Relaxed surfaces of TiOCl (Pmmn)

Miller indices refer to the conventional cell with roughly a = 3.8 Å, b = 3.4 Å, c = 8.5 Å. A slab's termination, or an adsorbate's site, needn't be the most stable one. Unless it was free, the lattice is the bulk crystal's, which may come from another functional.

A (001) slab (8 Cl, 8 O and 8 Ti atoms), relaxed in r2SCAN:
24
Lattice="3.7692 0 0 0 6.7541 0 0 0 28.3675" pbc="T T F"
Cl 1.885 1.688 7.35
Cl 1.885 5.065 7.35
Ti 1.885 0.001 9.061
Ti 1.885 3.378 9.061
O 0 3.374 9.571
O 0 6.751 9.571
O 1.885 1.689 10.482
O 1.885 5.066 10.482
Ti 0 1.685 10.993
Ti 0 5.062 10.993
Cl 0 3.375 12.704
Cl 0 6.752 12.704
Cl 1.885 1.687 15.664
Cl 1.885 5.064 15.664
Ti 1.885 0 17.375
Ti 1.885 3.377 17.375
O 0 3.372 17.885
O 0 6.749 17.885
O 1.885 1.688 18.796
O 1.885 5.065 18.796
Ti 0 1.684 19.307
Ti 0 5.061 19.307
Cl 0 3.373 21.018
Cl 0 6.75 21.018
